Relaxed structures from a DFT study of a regular O atom near the interface of amorphous Al2O3 on amorphous In3GaZn2O8

They can include metastable forms and reference structures, such as a clean host or a free molecule. Learned potentials proposed many of the starting structures, and made any amorphous part.

A reaction's end (Al52Ga10HIn30O158Zn20, charge +1), relaxed in r2SCAN:
271
Lattice="11 0 0 0 11 0 0 0 26.1985" pbc="T T T"
O 0.339 10.039 0.224
O 7.53 9.45 0.264
In 8.256 3.501 0.397
In 2.558 3.722 0.647
O 5.552 7.139 0.656
Zn 6.923 0.215 0.818
Zn 3.598 0.313 0.778
O 9.235 5.149 1.078
Ga 5.737 5.245 1.065
In 3.473 7.429 1.115
In 9.386 9.076 1.093
O 5.966 3.18 1.165
O 1.315 7.692 1.189
O 3.853 5.195 1.428
In 0.106 5.982 1.47
Zn 0.057 2.431 1.635
O 9.19 2.242 1.739
O 3.274 9.649 1.756
O 3.295 2.022 1.919
Zn 1.335 9.683 1.963
O 1.042 3.979 2.324
O 5.849 0.11 2.449
O 9.441 7.476 2.45
O 0.867 0.776 2.558
O 8.849 10.504 2.574
In 5.327 2.12 2.812
O 6.528 5.601 2.788
Zn 8.456 5.724 2.753
O 3.935 7.223 3.191
Zn 4.089 5.17 3.42
Ga 10.33 0.091 3.485
Ga 2.335 1.526 3.467
Zn 8.875 2.746 3.55
O 0.232 9.425 3.641
In 4.281 9.448 3.585
O 0.545 6.478 3.705
O 7.16 1.989 3.944
O 9.473 4.504 4.121
In 7.269 10.688 4.139
O 4.674 3.521 4.239
Ga 10.17 7.73 4.159
O 6.153 8.913 4.206
O 3.551 0.372 4.289
Zn 2.308 7.106 4.312
In 0.64 4.402 4.407
O 10.036 1.489 4.593
In 6.379 6.879 4.578
O 1.767 2.554 4.896
O 2.611 5.277 4.882
O 8.511 7.115 5.057
O 2.974 8.691 5.234
Zn 1.191 9.442 5.353
O 8.832 10.134 5.587
In 6.35 2.858 5.656
O 6.794 4.982 5.715
O 10.838 8.085 5.934
O 6.361 0.481 5.974
Zn 4.323 0.499 6.055
In 3.236 3.833 6.132
In 8.893 5.05 6.105
O 5.193 6.992 6.329
In 9.165 1.033 6.452
Zn 1.291 1.473 6.517
O 0.105 4.735 6.584
O 4.57 2.358 6.657
O 8.203 2.977 6.749
O 1.359 10.584 6.833
In 8.848 8.443 6.904
Zn 0.371 6.596 7.121
In 3.891 8.292 7.168
Zn 5.817 5.502 7.351
O 10.715 1.726 7.554
O 4.31 10.332 7.643
O 2.171 2.832 7.675
O 9.346 6.475 7.671
O 1.803 7.769 7.91
In 6.431 10.779 8.008
O 4.163 4.734 8.154
O 7.193 8.788 8.166
Ga 0.977 9.496 8.229
O 8.363 0.564 8.356
In 0.264 3.436 8.514
In 4.01 2.605 8.754
In 7.778 2.799 8.848
O 10.214 9.2 8.798
O 5.969 1.743 8.852
O 6.838 4.851 8.918
Zn 8.59 5.685 9.279
O 4.328 8.102 9.329
O 9.448 3.933 9.561
Zn 2.385 7.447 9.814
O 1.776 9.85 9.842
In 3.895 10.151 9.89
In 9.432 0.131 10.065
O 3.354 1.176 10.146
In 4.965 5.186 10.117
O 1.538 3.896 10.184
In 6.653 8.333 10.161
O 6.004 10.378 10.264
O 10.832 1.581 10.422
Ga 10.253 8.1 10.369
O 8.591 7.252 10.457
Zn 1.477 0.68 10.593
O 4.779 3.238 10.737
O 0.648 6.979 10.66
Zn 6.082 1.457 10.844
O 8.018 1.665 10.829
H 1.088 3.247 10.754
O 3.298 6.244 11.091
O 6.098 6.531 11.212
O 9.908 9.577 11.506
In 9.395 2.915 11.729
Ga 3.554 2.384 11.918
In 1.553 5.313 11.886
O 3.717 9.553 12.032
Zn 7.988 6.33 12.145
In 4.53 7.506 12.304
O 2.133 1.23 12.37
O 10.952 4.016 12.389
O 8.036 4.469 12.507
O 6.287 8.705 12.557
O 5.119 1.368 12.677
O 2.983 3.921 12.798
Zn 5.395 10.413 12.814
O 10.038 1.439 13.306
Ga 9.929 8.994 13.273
O 8.691 7.602 13.46
Ga 0.851 1.417 13.631
In 2.41 9.459 13.636
O 0.608 8.341 13.706
O 1.01 5.621 14.038
O 3.406 7.522 13.979
Al -0.001 4.199 14.126
Ga 5.872 2.103 14.229
O 5.691 3.94 14.157
Al 7.57 4.205 14.196
Zn 3.832 4.51 14.35
O 7.678 2.403 14.442
In 7.138 8.57 14.528
O 6.28 10.512 14.613
O 1.264 10.915 14.601
O 0.959 2.869 14.743
O 9.387 9.929 14.795
O 9.456 4.508 14.921
Al 0.751 7.069 14.937
In 9.14 1.09 15.199
O 7.289 5.693 15.283
O 3.063 9.385 15.693
O 10.194 7.239 15.822
Al 3.642 7.64 15.836
O 5.206 1.593 15.916
O 4.048 5.772 15.873
Al 8.973 5.939 15.897
O 5.628 7.693 15.878
O 1.92 6.901 16.216
Al 6.108 0.08 16.268
O 2.997 3.538 16.284
Al 5.785 5.853 16.332
Al 9.759 8.951 16.282
Al 1.818 10.511 16.284
Al 1.223 2.643 16.511
O 8.063 8.5 16.582
O 10.378 2.063 16.68
Al 2.357 5.202 16.686
O 7.792 0.409 16.756
O 2.057 1.139 16.877
O 0.271 9.705 16.936
Al 4.518 2.888 16.966
O 0.629 4.319 17.034
O 5.738 4.184 17.176
Al 9.769 3.563 17.42
O 5.476 9.85 17.359
O 8.874 5.136 17.47
Al 6.53 8.282 17.456
O 8.027 2.872 17.835
O 3.859 7.752 17.848
O 6.618 6.42 17.917
Al 7.257 4.453 18.087
O 2.579 10.249 18.203
Al 7.897 1.212 18.333
Al 4.083 9.406 18.341
O 2.535 5.31 18.441
O 4.196 2.047 18.457
Al 2.529 1.135 18.713
Al 0.815 9.616 18.677
O 1.41 2.579 18.798
Al 2.705 6.97 18.941
Al 1.096 4.381 19.087
O 6.448 0.603 19.16
O 10.177 3.493 19.2
O 1.316 7.999 19.161
O 6.8 8.561 19.22
O 10.139 9.096 19.285
O 9.313 0.876 19.354
Al 10.87 1.851 19.546
O 0.015 5.754 19.452
O 0.78 0.21 19.562
Al 7.189 6.825 19.664
O 7.478 4.763 19.843
Al 10.646 7.442 19.913
Al 5.063 1.565 19.967
Al 9.41 5.046 19.976
O 8.899 6.82 20.029
O 4.51 9.38 20.137
Al 6.358 10.008 20.285
Al 9.456 10.355 20.27
O 3.337 0.897 20.397
O 3.407 6.795 20.547
O 1.819 4.317 20.901
O 5.91 6.415 20.855
O 5.897 2.86 20.963
O 7.946 10.219 21.074
O 0.421 1.906 21.282
Al 6.112 4.664 21.313
Al 4.798 7.784 21.296
O 5.551 0.39 21.391
Al 0.931 0.192 21.474
Al 3.775 10.506 21.483
Al 2.918 5.509 21.643
O 0.126 7.434 21.63
O 2.062 9.832 21.559
O 9.806 4.639 21.651
O 10.387 10.408 21.749
O 6.134 8.804 21.972
Al 1.353 3.101 22.094
O 4.34 4.59 22.21
Al 6.476 1.707 22.299
Al 1.675 8.155 22.399
Al 0.083 5.76 22.541
O 3.597 8.256 22.597
O 8.143 2.277 22.705
Al 7.53 9.571 22.66
O 7.155 4.853 22.83
O 1.861 6.302 22.813
O 2.743 2.409 23.009
Al 8.786 4.072 22.988
O 0.619 4.044 23.344
O 3.959 10.911 23.302
O 0.989 0.412 23.449
Al 10.422 9.986 23.444
Al 4.117 3.408 23.518
O 8.946 8.889 23.481
O 7.013 0.071 23.593
O 5.564 2.392 23.694
O 9.801 5.885 23.793
Al 2.626 0.855 23.89
O 0.713 8.792 23.877
O 4.961 6.405 24.127
Al 6.517 5.741 24.247
Al 4.096 7.876 24.227
Al 8.481 1.44 24.264
Al 9.207 7.371 24.434
Al 5.383 10.774 24.36
O 9.803 0.297 24.589
O 9.314 3.354 24.617
O 5.336 9.072 24.835
O 7.512 7.097 24.858
Al 0.045 3.832 24.972
O 3.983 3.377 25.305
Al 0.506 0.586 25.377
O 2.773 8.015 25.37
O 2.327 0.604 25.57
Al 5.659 2.57 25.602
O 6.577 4.583 25.59
Al 0.978 8.377 25.641
O 7.433 1.764 25.675
O 5.162 0.743 25.839
O 10.221 7.75 25.824
Al 6.504 8.187 25.843
O 0.433 2.313 25.877
O 0.991 4.925 25.995

A reaction's end (Al52Ga10HIn30O158Zn20, charge +1), relaxed in r2SCAN:
271
Lattice="11 0 0 0 11 0 0 0 26.1985" pbc="T T T"
O 0.327 10.069 0.212
O 7.533 9.472 0.253
In 8.238 3.516 0.394
In 2.554 3.761 0.637
O 5.54 7.16 0.618
Zn 6.916 0.23 0.812
Zn 3.582 0.35 0.773
O 9.23 5.179 1.01
Ga 5.732 5.274 1.043
In 3.47 7.463 1.108
In 9.39 9.109 1.085
O 5.974 3.199 1.151
O 1.32 7.736 1.165
O 3.854 5.226 1.422
In 0.091 6.037 1.419
Zn 0.048 2.453 1.619
O 9.182 2.248 1.717
O 3.272 9.683 1.739
O 3.295 2.052 1.91
Zn 1.338 9.717 1.953
O 1.04 4.005 2.275
O 5.84 0.122 2.441
O 9.454 7.495 2.42
O 0.867 0.813 2.546
O 8.852 10.525 2.573
Zn 8.463 5.734 2.708
In 5.333 2.134 2.791
O 6.531 5.639 2.752
O 3.948 7.278 3.174
Zn 4.127 5.201 3.416
Ga 10.333 0.121 3.477
Ga 2.336 1.56 3.461
Zn 8.875 2.754 3.533
O 0.584 6.539 3.641
O 0.246 9.463 3.632
In 4.297 9.481 3.562
O 7.168 1.983 3.939
O 9.453 4.527 4.025
Ga 10.205 7.759 4.13
In 7.274 10.715 4.143
O 4.707 3.535 4.207
O 6.168 8.938 4.188
O 3.521 0.378 4.282
In 0.658 4.464 4.323
Zn 2.331 7.146 4.304
O 10.054 1.517 4.592
In 6.428 6.911 4.551
O 2.672 5.313 4.839
O 1.781 2.603 4.88
O 8.554 7.159 5.028
O 2.972 8.741 5.242
Zn 1.205 9.523 5.353
In 6.321 2.904 5.614
O 8.827 10.186 5.598
O 6.857 5.02 5.659
O 10.863 8.141 5.919
Zn 4.297 0.523 6.042
O 6.314 0.486 5.964
In 8.968 5.023 6.062
In 3.161 3.89 6.177
O 0.128 4.859 6.332
O 5.226 7.013 6.298
In 9.179 1.076 6.457
Zn 1.189 1.605 6.495
O 4.536 2.391 6.617
O 8.133 2.977 6.739
In 8.875 8.434 6.848
O 1.192 10.684 6.851
Zn 0.405 6.598 7.05
In 3.916 8.302 7.14
Zn 5.883 5.512 7.288
O 10.631 2.05 7.473
O 2.161 2.814 7.746
O 9.378 6.462 7.657
O 4.282 10.36 7.659
O 1.813 7.779 7.881
O 4.189 4.749 8.048
In 6.44 10.79 7.974
O 7.206 8.798 8.063
Ga 0.95 9.479 8.185
O 8.369 0.593 8.362
In 4.036 2.583 8.699
In 7.79 2.795 8.838
O 10.208 9.196 8.815
O 5.959 1.722 8.899
O 6.858 4.852 8.885
In 0.39 3.11 9.035
Zn 8.648 5.638 9.246
O 4.395 8.074 9.276
O 9.451 3.883 9.707
Zn 2.337 7.49 9.794
O 1.843 9.735 9.802
In 3.96 10.151 9.889
In 4.899 5.273 9.99
In 6.613 8.255 9.997
In 9.293 0.063 10.123
O 3.297 1.185 10.198
O 6.061 10.303 10.224
O 10.832 1.403 10.306
O 1.876 3.763 10.369
O 8.554 7.23 10.422
Ga 10.208 8.073 10.35
Zn 1.465 0.5 10.519
O 0.588 6.932 10.632
O 4.764 3.325 10.671
Zn 5.995 1.549 10.906
O 7.972 1.643 10.867
O 3.253 6.302 11.044
O 6.077 6.525 11.151
Ga 3.172 2.819 11.501
O 9.898 9.545 11.521
In 9.218 2.946 11.834
In 1.466 5.309 11.833
H 1.025 2.382 11.921
O 3.703 9.554 12.02
Zn 7.918 6.382 12.13
O 1.67 1.679 12.21
In 4.529 7.485 12.268
O 10.94 3.841 12.399
O 7.986 4.527 12.571
O 6.251 8.642 12.627
O 5.184 1.289 12.668
O 2.94 4.067 12.837
Zn 5.463 10.393 12.817
Ga 9.901 8.982 13.296
O 9.956 1.367 13.357
O 8.68 7.587 13.48
O 0.591 8.351 13.743
In 2.456 9.318 13.65
Ga 0.726 1.364 13.798
O 0.85 5.647 13.942
O 3.445 7.425 13.984
Al 10.957 4.171 14.132
Ga 5.82 2.092 14.187
O 5.669 3.94 14.194
Al 7.52 4.213 14.25
Zn 3.857 4.58 14.343
O 7.64 2.408 14.437
O 1.454 10.914 14.537
In 7.107 8.516 14.567
O 6.312 10.466 14.658
O 0.927 2.867 14.798
O 9.414 9.927 14.828
Al 0.699 7.039 14.936
O 9.427 4.476 14.963
In 9.04 1.074 15.25
O 7.272 5.692 15.33
O 3.07 9.315 15.7
O 5.191 1.579 15.904
O 4.045 5.739 15.931
Al 8.959 5.92 15.934
O 10.174 7.22 15.853
Al 3.641 7.585 15.863
O 5.612 7.664 15.925
O 1.902 6.838 16.171
Al 6.08 0.064 16.282
O 2.97 3.512 16.329
Al 9.756 8.938 16.303
Al 1.861 10.474 16.285
Al 5.775 5.835 16.39
Al 1.216 2.634 16.578
O 8.058 8.486 16.605
O 10.354 2.037 16.705
Al 2.346 5.17 16.714
O 7.757 0.391 16.8
O 2.037 1.107 16.871
O 0.293 9.688 16.913
Al 4.506 2.863 16.969
O 0.599 4.318 17.051
O 5.728 4.16 17.213
Al 9.755 3.553 17.426
O 5.46 9.832 17.379
O 8.859 5.125 17.506
Al 6.527 8.275 17.479
O 8.017 2.858 17.851
O 3.829 7.725 17.861
O 6.608 6.405 17.954
Al 7.244 4.432 18.121
O 2.58 10.225 18.192
Al 7.874 1.205 18.366
Al 4.076 9.375 18.36
O 4.181 2.009 18.457
O 2.511 5.301 18.462
Al 2.513 1.107 18.715
Al 0.809 9.608 18.665
O 1.397 2.57 18.76
Al 2.685 6.955 18.967
Al 1.069 4.375 19.098
O 6.43 0.59 19.181
O 10.173 3.487 19.21
O 1.299 7.992 19.16
O 6.793 8.555 19.238
O 10.125 9.095 19.265
O 9.303 0.866 19.363
O 0.784 0.208 19.536
Al 10.857 1.839 19.531
O 10.997 5.755 19.457
Al 7.177 6.822 19.687
O 7.473 4.747 19.87
Al 10.63 7.441 19.916
Al 5.037 1.545 19.979
Al 9.396 5.045 19.981
O 8.886 6.82 20.039
O 4.498 9.361 20.146
Al 6.342 9.996 20.304
Al 9.439 10.341 20.27
O 3.311 0.877 20.406
O 3.395 6.789 20.564
O 1.805 4.309 20.897
O 5.894 6.402 20.862
O 5.878 2.843 20.964
O 7.935 10.219 21.082
O 0.419 1.903 21.261
Al 6.096 4.649 21.319
Al 4.792 7.771 21.313
O 5.526 0.373 21.401
Al 0.929 0.191 21.458
O 2.04 9.819 21.542
Al 3.756 10.479 21.498
Al 2.904 5.498 21.649
O 0.114 7.435 21.629
O 9.796 4.645 21.654
O 10.385 10.407 21.733
O 6.136 8.793 21.972
Al 1.337 3.095 22.093
O 4.327 4.58 22.206
Al 6.466 1.688 22.303
Al 1.663 8.157 22.397
Al 0.075 5.763 22.544
O 3.589 8.288 22.59
O 8.131 2.279 22.688
Al 7.52 9.575 22.672
O 7.145 4.853 22.825
O 1.854 6.307 22.811
O 2.731 2.412 23.004
Al 8.767 4.063 22.973
O 0.61 4.048 23.335
O 3.939 10.912 23.308
O 0.978 0.419 23.431
Al 10.421 10.006 23.436
Al 4.106 3.403 23.515
O 8.947 8.904 23.483
O 6.997 0.085 23.581
O 5.55 2.386 23.689
O 9.809 5.893 23.805
Al 2.609 0.862 23.885
O 0.707 8.806 23.867
O 4.964 6.437 24.07
Al 6.512 5.762 24.232
Al 4.1 7.904 24.218
Al 8.488 1.477 24.262
Al 9.212 7.383 24.435
Al 5.371 10.8 24.359
O 9.796 0.319 24.576
O 9.299 3.356 24.598
O 7.512 7.114 24.845
O 5.344 9.095 24.822
Al 0.025 3.868 24.965
O 3.977 3.394 25.298
Al 0.489 0.615 25.374
O 2.776 8.043 25.354
O 2.308 0.63 25.564
Al 5.653 2.587 25.594
O 6.558 4.603 25.571
Al 0.983 8.408 25.63
O 7.423 1.779 25.663
O 5.152 0.764 25.838
O 10.227 7.769 25.82
Al 6.51 8.211 25.83
O 0.416 2.344 25.86
O 0.991 4.962 25.967

A reaction's end (Al52Ga10HIn30O158Zn20, charge +1), relaxed in r2SCAN:
271
Lattice="11 0 0 0 11 0 0 0 26.1985" pbc="T T T"
O 0.334 10.066 0.213
O 7.538 9.47 0.259
In 8.249 3.502 0.398
In 2.556 3.732 0.646
O 5.551 7.154 0.638
Zn 6.916 0.231 0.802
Zn 3.595 0.33 0.768
O 9.23 5.166 1.02
Ga 5.735 5.261 1.049
In 3.47 7.441 1.096
In 9.398 9.111 1.085
O 5.975 3.183 1.159
O 1.318 7.725 1.166
O 3.857 5.204 1.42
In 0.091 6.021 1.416
Zn 0.052 2.407 1.622
O 9.185 2.224 1.721
O 3.278 9.663 1.732
O 3.297 2.023 1.92
Zn 1.342 9.712 1.954
O 1.048 3.952 2.284
O 5.853 0.098 2.44
O 9.441 7.484 2.409
O 0.863 0.777 2.574
O 8.866 10.511 2.597
Zn 8.461 5.716 2.716
In 5.333 2.113 2.799
O 6.527 5.612 2.768
O 3.954 7.247 3.16
Zn 4.125 5.171 3.413
Ga 10.337 0.088 3.531
Ga 2.339 1.527 3.473
Zn 8.884 2.717 3.54
In 4.306 9.448 3.548
O 0.566 6.487 3.62
O 0.246 9.423 3.631
O 7.172 1.964 3.934
O 9.451 4.495 4.024
Ga 10.199 7.721 4.109
In 7.281 10.691 4.143
O 4.704 3.511 4.231
O 6.162 8.917 4.236
O 3.548 0.352 4.268
In 0.648 4.411 4.328
Zn 2.317 7.106 4.258
O 10.073 1.504 4.64
In 6.411 6.871 4.562
O 2.643 5.276 4.821
O 1.775 2.547 4.907
O 8.542 7.107 5.011
O 2.961 8.693 5.199
Zn 1.198 9.463 5.35
In 6.344 2.837 5.64
O 8.864 10.167 5.586
O 6.859 4.951 5.692
O 10.858 8.071 5.896
Zn 4.305 0.473 6.029
O 6.347 0.493 5.965
In 3.19 3.853 6.138
In 8.955 4.995 6.055
O 5.154 6.884 6.255
O 0.099 4.771 6.356
In 9.216 1.028 6.505
Zn 1.209 1.551 6.552
O 4.529 2.337 6.624
O 8.193 2.923 6.765
In 8.891 8.392 6.82
O 1.256 10.615 6.843
Zn 0.394 6.53 7.051
In 3.879 8.221 7.085
Zn 5.865 5.446 7.312
O 4.315 10.261 7.585
O 10.695 1.74 7.724
O 2.118 2.876 7.715
O 9.371 6.416 7.659
O 1.782 7.724 7.854
O 7.162 8.72 7.92
In 6.427 10.74 7.955
O 4.179 4.694 8.07
Ga 0.93 9.44 8.189
O 8.333 0.542 8.386
In 3.989 2.535 8.688
O 10.172 9.16 8.787
O 5.942 1.694 8.922
In 7.767 2.762 8.85
O 6.836 4.801 8.922
In 0.384 3.14 9.025
Zn 8.638 5.588 9.25
O 4.379 7.99 9.198
O 9.448 3.829 9.711
Zn 2.267 7.473 9.791
In 6.553 8.109 9.817
O 1.832 9.6 9.81
In 3.997 10.059 9.823
O 3.289 1.021 9.944
In 4.799 5.204 10.034
O 6.135 10.16 10.16
In 9.112 10.982 10.178
Ga 10.146 8.041 10.323
O 1.781 3.744 10.4
O 8.489 7.198 10.39
O 10.836 1.191 10.508
O 0.506 6.885 10.597
Zn 1.611 0.343 10.651
O 4.591 3.246 10.713
Zn 5.918 1.618 10.906
O 7.948 1.682 10.887
O 3.177 6.3 11.045
O 5.986 6.509 11.116
H 10.729 1.32 11.48
O 9.818 9.501 11.511
Ga 2.974 2.802 11.577
In 9.059 3.073 11.926
In 1.383 5.331 11.856
O 3.73 9.536 11.979
Zn 7.802 6.502 12.156
O 2.062 1.332 12.268
In 4.468 7.469 12.283
O 10.784 3.991 12.418
O 7.842 4.635 12.599
O 5.302 1.213 12.669
O 6.228 8.535 12.711
Zn 5.517 10.325 12.787
O 2.867 4.111 12.862
O 10.068 1.378 13.191
Ga 9.909 8.982 13.305
O 8.691 7.595 13.516
Ga 0.875 1.456 13.64
In 2.466 9.456 13.642
O 0.615 8.398 13.713
O 0.853 5.689 13.987
O 3.388 7.524 13.995
Al 10.924 4.236 14.147
Ga 5.896 2.034 14.182
O 7.731 2.428 14.327
O 5.658 3.876 14.26
Al 7.478 4.255 14.288
Zn 3.826 4.481 14.392
In 7.108 8.517 14.606
O 1.351 10.961 14.569
O 0.917 2.907 14.736
O 6.348 10.483 14.658
O 9.42 9.959 14.82
Al 0.727 7.109 14.937
O 9.395 4.518 14.989
In 9.14 1.092 15.17
O 7.246 5.734 15.355
O 3.068 9.392 15.709
O 10.186 7.277 15.849
O 5.254 1.592 15.914
O 4.033 5.783 15.906
Al 8.949 5.988 15.94
Al 3.626 7.644 15.854
O 5.599 7.703 15.953
O 1.901 6.898 16.2
Al 6.138 0.078 16.288
O 2.995 3.544 16.275
Al 9.757 8.985 16.316
Al 1.833 10.533 16.28
Al 5.746 5.88 16.412
Al 1.213 2.664 16.51
O 8.064 8.501 16.623
O 10.363 2.085 16.652
Al 2.35 5.212 16.695
O 7.823 0.43 16.764
O 2.046 1.162 16.868
Al 4.533 2.887 16.945
O 0.284 9.738 16.931
O 0.621 4.34 17.016
O 5.724 4.202 17.222
Al 9.761 3.597 17.396
O 5.484 9.868 17.392
O 8.871 5.179 17.512
Al 6.525 8.3 17.5
O 8.025 2.905 17.819
O 3.832 7.77 17.862
O 6.606 6.436 17.971
Al 7.252 4.478 18.116
O 2.579 10.278 18.2
Al 7.905 1.247 18.333
Al 4.074 9.423 18.348
O 4.194 2.052 18.44
O 2.522 5.326 18.446
Al 2.528 1.158 18.707
Al 0.817 9.645 18.675
O 1.407 2.602 18.785
Al 2.688 6.985 18.955
Al 1.087 4.4 19.097
O 6.457 0.636 19.157
O 10.18 3.517 19.184
O 1.309 8.027 19.165
O 6.806 8.581 19.251
O 10.13 9.123 19.268
O 9.315 0.907 19.355
O 0.015 5.782 19.45
Al 10.87 1.876 19.543
O 0.779 0.236 19.557
Al 7.191 6.848 19.7
O 7.483 4.777 19.869
Al 10.642 7.47 19.915
Al 5.06 1.588 19.958
Al 9.411 5.069 19.969
O 8.902 6.844 20.045
O 4.505 9.4 20.139
Al 6.356 10.036 20.292
Al 9.452 10.38 20.265
O 3.333 0.924 20.392
O 3.405 6.811 20.552
O 1.816 4.336 20.9
O 5.906 6.433 20.875
O 5.891 2.878 20.959
O 7.946 10.249 21.076
O 0.418 1.93 21.276
Al 6.108 4.678 21.322
Al 4.796 7.806 21.3
O 5.545 0.411 21.382
Al 0.93 0.215 21.471
Al 3.771 10.53 21.478
O 9.814 4.657 21.642
Al 2.917 5.526 21.648
O 0.126 7.458 21.629
O 2.061 9.854 21.55
O 10.388 10.425 21.739
O 6.133 8.829 21.972
Al 1.351 3.12 22.094
O 4.337 4.605 22.211
Al 6.476 1.722 22.295
Al 1.677 8.178 22.396
Al 0.084 5.779 22.537
O 3.595 8.281 22.594
O 8.143 2.298 22.689
Al 7.529 9.594 22.66
O 7.156 4.869 22.831
O 1.858 6.324 22.812
O 2.742 2.429 23.004
Al 8.79 4.094 22.979
O 0.618 4.064 23.342
O 3.959 10.931 23.295
O 0.991 0.439 23.436
Al 10.415 10.002 23.433
Al 4.115 3.423 23.517
O 8.944 8.904 23.476
O 7.008 0.095 23.581
O 5.562 2.409 23.687
O 9.795 5.897 23.785
Al 2.627 0.875 23.883
O 0.715 8.821 23.868
O 4.963 6.427 24.11
Al 6.516 5.758 24.245
Al 4.103 7.899 24.219
Al 8.494 1.478 24.254
Al 9.207 7.385 24.43
Al 5.384 10.795 24.351
O 9.802 0.318 24.573
O 9.313 3.361 24.604
O 5.345 9.092 24.828
O 7.514 7.112 24.855
Al 0.041 3.852 24.969
O 3.979 3.387 25.302
Al 0.504 0.605 25.359
O 2.776 8.038 25.353
O 2.325 0.619 25.56
Al 5.66 2.588 25.593
O 6.565 4.593 25.581
Al 0.984 8.406 25.629
O 7.432 1.778 25.66
O 5.162 0.76 25.832
O 10.229 7.769 25.811
Al 6.51 8.207 25.838
O 0.433 2.33 25.863
O 0.996 4.948 25.979
